Relaxed structures: Pm-3m SrZrO3(100) on F-43m TiNiSn(100)

2 cells of SrZrO3(100) on 2 of TiNiSn(100), with [01-1] along [001]; the film is strained by +0.7% and +0.7% in the plane and −0.1% along its normal. The learned potential PET-MAD placed the film on the substrate, for up to three pairs of terminations. DFT then relaxed up to 6 Å on each side of the interface, with the rest of the substrate held and the rest of the film rigid, and the same atoms of each slab alone.

The interface (16 Ni, 30 O, 16 Sn, 10 Sr, 16 Ti and 10 Zr atoms), relaxed in r2SCAN+rVV10:
98
Lattice="4.1671 4.1671 0 -4.1671 4.1671 0 0 0 57.6" pbc="T T F"
Ni 0.001 6.252 7.216
Sn -0.001 0.18 8.304
Sn -0.002 3.988 8.303
Ti -1.958 6.255 8.559
Ti 1.958 6.253 8.559
Ni -2.084 4.167 9.9
Ni 2.084 4.166 9.9
Ti 0 0.001 11.349
Ti 0 4.165 11.348
Sn -2.083 6.249 11.406
Sn 2.08 6.249 11.407
Ni 0 2.084 12.847
Ni 0 6.251 12.847
Sn 0 0 14.32
Ti -2.084 2.084 14.32
Ti 2.084 2.084 14.32
Sn 0 4.167 14.32
Ni -2.084 4.167 15.793
Ni 2.084 4.167 15.793
Ti 0 0 17.267
Sn -2.084 2.084 17.267
Sn 2.084 2.084 17.267
Ti 0 4.167 17.267
Ni 0 2.084 18.74
Ni 0 6.251 18.74
Sn 0 0 20.213
Ti -2.084 2.084 20.213
Ti 2.084 2.084 20.213
Sn 0 4.167 20.213
Ni -2.084 4.167 21.687
Ni 2.084 4.167 21.687
Ti 0 0 23.16
Sn -2.084 2.084 23.16
Sn 2.084 2.084 23.16
Ti 0 4.167 23.16
Ni 0 2.084 24.633
Ni 0 6.251 24.633
Ti -2.079 2.08 26.09
Ti 2.077 2.08 26.09
Sn -0.001 4.168 26.076
Sn -0.001 8.328 26.152
Ni -2.066 4.125 27.565
Ni 2.063 4.125 27.566
Ti -0.002 4.087 28.96
Sn -2.039 6.192 29.038
Sn 2.034 6.193 29.037
Ti -0.003 8.212 29.303
Ni -0.003 2.346 30.454
O -0.004 7.998 31.291
Zr -2.141 3.283 31.924
Zr 2.134 3.283 31.925
O -0.004 3.099 32.216
O -1.873 5.343 32.228
O 1.866 5.343 32.23
Sr -0.004 1.108 33.889
O -2.551 3.264 33.913
O 2.543 3.265 33.913
Sr -0.005 5.281 33.948
O -0.004 2.935 35.738
Zr -2.129 3.25 35.956
Zr 2.119 3.25 35.956
O -1.712 5.335 35.986
O 1.703 5.335 35.985
O -0.005 7.851 36.157
Sr -0.004 1.163 38.009
O -2.088 3.246 38.009
O 2.079 3.246 38.009
Sr -0.004 5.33 38.009
Zr -2.088 3.246 40.078
O -0.004 3.246 40.078
Zr 2.079 3.246 40.078
O -2.088 5.33 40.078
O 2.079 5.33 40.078
O -0.004 7.413 40.078
Sr -0.004 1.163 42.146
O -2.088 3.246 42.146
O 2.079 3.246 42.146
Sr -0.004 5.33 42.146
Zr -2.088 3.246 44.215
O -0.004 3.246 44.215
Zr 2.079 3.246 44.215
O -2.088 5.33 44.215
O 2.079 5.33 44.215
O -0.004 7.413 44.215
Sr 0.101 1.275 46.213
Sr 0.101 5.442 46.213
O -2.174 3.156 46.267
O 1.993 3.156 46.267
O -0.009 3.137 48.285
O -2.104 5.282 48.337
O 2.063 5.282 48.337
O -0.009 7.304 48.285
Zr -2.034 3.224 48.372
Zr 2.133 3.224 48.372
Sr 0.259 1.161 50.112
Sr 0.259 5.328 50.112
O -2.359 3.195 50.387
O 1.808 3.195 50.387

The strained slab of Pm-3m SrZrO3(100) alone (30 O, 10 Sr and 10 Zr atoms), relaxed in r2SCAN+rVV10:
50
Lattice="4.1671 4.1671 0 -4.1671 4.1671 0 0 0 32" pbc="T T F"
O -0.008 7.33 6.676
Zr -2.124 3.2 6.903
Zr 2.099 3.198 6.904
O -2.125 5.286 6.926
O 2.112 5.287 6.947
O -0.007 3.232 7.084
Sr -0.015 1.076 8.713
Sr -0.017 5.313 8.723
O -2.36 3.223 8.844
O 2.348 3.197 8.844
O -0.01 2.778 10.786
Zr -2.111 3.21 10.911
Zr 2.086 3.208 10.91
O -1.647 5.285 10.904
O 1.631 5.285 10.889
O -0.009 7.829 11.016
Sr -0.01 1.121 12.946
O -2.093 3.205 12.946
O 2.074 3.205 12.946
Sr -0.01 5.288 12.946
Zr -2.093 3.205 15.014
O -0.01 3.205 15.014
Zr 2.074 3.205 15.014
O -2.093 5.288 15.014
O 2.074 5.288 15.014
O -0.01 7.372 15.014
Sr -0.01 1.121 17.083
O -2.093 3.205 17.083
O 2.074 3.205 17.083
Sr -0.01 5.288 17.083
Zr -2.093 3.205 19.152
O -0.01 3.205 19.152
Zr 2.074 3.205 19.152
O -2.093 5.288 19.152
O 2.074 5.288 19.152
O -0.01 7.372 19.152
Sr 0.096 1.233 21.15
Sr 0.096 5.4 21.15
O -2.179 3.114 21.204
O 1.988 3.114 21.204
O -0.015 3.096 23.222
O -0.015 7.263 23.222
Zr -2.039 3.182 23.309
Zr 2.128 3.182 23.309
O -2.109 5.241 23.273
O 2.058 5.241 23.273
Sr 0.254 1.119 25.049
Sr 0.253 5.286 25.049
O -2.365 3.153 25.323
O 1.803 3.153 25.323

The interface (16 Ni, 30 O, 16 Sn, 10 Sr, 16 Ti and 10 Zr atoms), relaxed in r2SCAN+rVV10:
98
Lattice="4.1671 4.1671 0 -4.1671 4.1671 0 0 0 57.6" pbc="T T F"
Ni 0.001 6.252 7.099
Sn -0.001 0.18 8.187
Sn -0.002 3.988 8.186
Ti -1.958 6.255 8.442
Ti 1.958 6.253 8.442
Ni -2.084 4.167 9.783
Ni 2.084 4.166 9.783
Ti 0 0.001 11.232
Ti 0 4.165 11.232
Sn -2.083 6.249 11.289
Sn 2.08 6.249 11.29
Ni 0 2.084 12.73
Ni 0 6.251 12.73
Sn 0 0 14.203
Ti -2.084 2.084 14.203
Ti 2.084 2.084 14.203
Sn 0 4.167 14.203
Ni -2.084 4.167 15.677
Ni 2.084 4.167 15.677
Ti 0 0 17.15
Sn -2.084 2.084 17.15
Sn 2.084 2.084 17.15
Ti 0 4.167 17.15
Ni 0 2.084 18.623
Ni 0 6.251 18.623
Sn 0 0 20.096
Ti -2.084 2.084 20.096
Ti 2.084 2.084 20.096
Sn 0 4.167 20.096
Ni -2.084 4.167 21.57
Ni 2.084 4.167 21.57
Ti 0 0 23.043
Sn -2.084 2.084 23.043
Sn 2.084 2.084 23.043
Ti 0 4.167 23.043
Ni 0 2.084 24.516
Ni 0 6.251 24.516
Sn -0.001 0 25.96
Ti -2.075 2.099 26.002
Ti 2.071 2.099 25.997
Sn -0.003 4.181 25.972
Ni -2.076 4.189 27.448
Ni 2.071 4.207 27.437
Ti -0.01 0.159 28.825
Ti -0.006 4.082 28.883
Sn -1.929 6.297 28.991
Sn 1.935 6.284 29.032
Ni 0.006 1.934 30.328
O 0.333 1.698 32.106
O -0.109 5.161 32.143
Sr -2.158 3.821 32.232
Sr 1.957 3.793 32.236
O 2.124 6.072 33.949
O -0.313 7.775 33.89
Zr -0.009 5.695 34.081
Zr 0.033 1.591 34.156
O -2.057 5.274 34.336
O 0.483 3.589 34.412
O -0.159 1.335 36.178
Sr -2.12 3.534 36.229
Sr 2.227 3.612 36.246
O 0.118 5.905 36.174
Zr 0.022 1.516 38.24
O 0.022 3.599 38.24
O -2.061 5.683 38.24
Zr 0.022 5.683 38.24
O 2.106 5.683 38.24
O 0.022 7.766 38.24
O 0.022 1.516 40.309
Sr -2.061 3.599 40.309
Sr 2.106 3.599 40.309
O 0.022 5.683 40.309
Zr 0.022 1.516 42.377
O 0.022 3.599 42.377
O -2.061 5.683 42.377
Zr 0.022 5.683 42.377
O 2.106 5.683 42.377
O 0.022 7.766 42.377
O 0.022 1.516 44.446
Sr -2.061 3.599 44.446
Sr 2.106 3.599 44.446
O 0.022 5.683 44.446
Zr 0.022 1.514 46.484
O 0.034 3.598 46.487
O -2.058 5.68 46.49
Zr 0.022 5.681 46.484
O 2.109 5.68 46.49
O 0.034 7.765 46.487
O 0.029 1.513 48.572
O 0.029 5.68 48.572
Sr -2.071 3.595 48.702
Sr 2.096 3.595 48.702
Zr 0.019 1.512 50.517
O 0.028 3.595 50.502
O -2.058 5.676 50.502
Zr 0.019 5.679 50.517
O 2.109 5.676 50.502
O 0.028 7.762 50.502

The strained slab of Pm-3m SrZrO3(100) alone (30 O, 10 Sr and 10 Zr atoms), relaxed in r2SCAN+rVV10:
50
Lattice="4.1671 4.1671 0 -4.1671 4.1671 0 0 0 32" pbc="T T F"
O -0.128 1.186 6.799
O 0.423 5.909 6.8
Sr -2.337 3.764 6.986
Sr 2.013 3.95 6.986
O -0.4 3.688 8.614
O -2.075 6.183 8.621
Zr -0.034 1.626 8.784
Zr -0.015 5.815 8.784
O 2.101 5.327 9.038
O 0.454 7.846 9.043
O 0.141 1.797 10.86
Sr 2.058 3.605 10.937
Sr -1.981 3.708 10.935
O -0.17 5.623 10.86
Zr 0.012 1.6 12.923
O 0.012 3.683 12.923
O -2.071 5.767 12.923
Zr 0.012 5.767 12.923
O 2.096 5.767 12.923
O 0.012 7.85 12.923
O 0.012 1.6 14.992
Sr -2.071 3.683 14.992
Sr 2.096 3.683 14.992
O 0.012 5.767 14.992
Zr 0.012 1.6 17.061
O 0.012 3.683 17.061
O -2.071 5.767 17.061
Zr 0.012 5.767 17.061
O 2.096 5.767 17.061
O 0.012 7.85 17.061
O 0.012 1.6 19.13
Sr -2.071 3.683 19.13
Sr 2.096 3.683 19.13
O 0.012 5.767 19.13
Zr 0.012 1.598 21.167
O 0.024 3.682 21.17
O -2.068 5.764 21.174
Zr 0.012 5.765 21.167
O 2.099 5.764 21.174
O 0.024 7.849 21.17
O 0.019 1.597 23.256
O 0.019 5.764 23.256
Sr -2.081 3.679 23.385
Sr 2.086 3.679 23.385
Zr 0.009 1.596 25.201
O 0.018 3.678 25.186
O -2.068 5.76 25.186
Zr 0.009 5.763 25.201
O 2.099 5.76 25.186
O 0.018 7.845 25.186
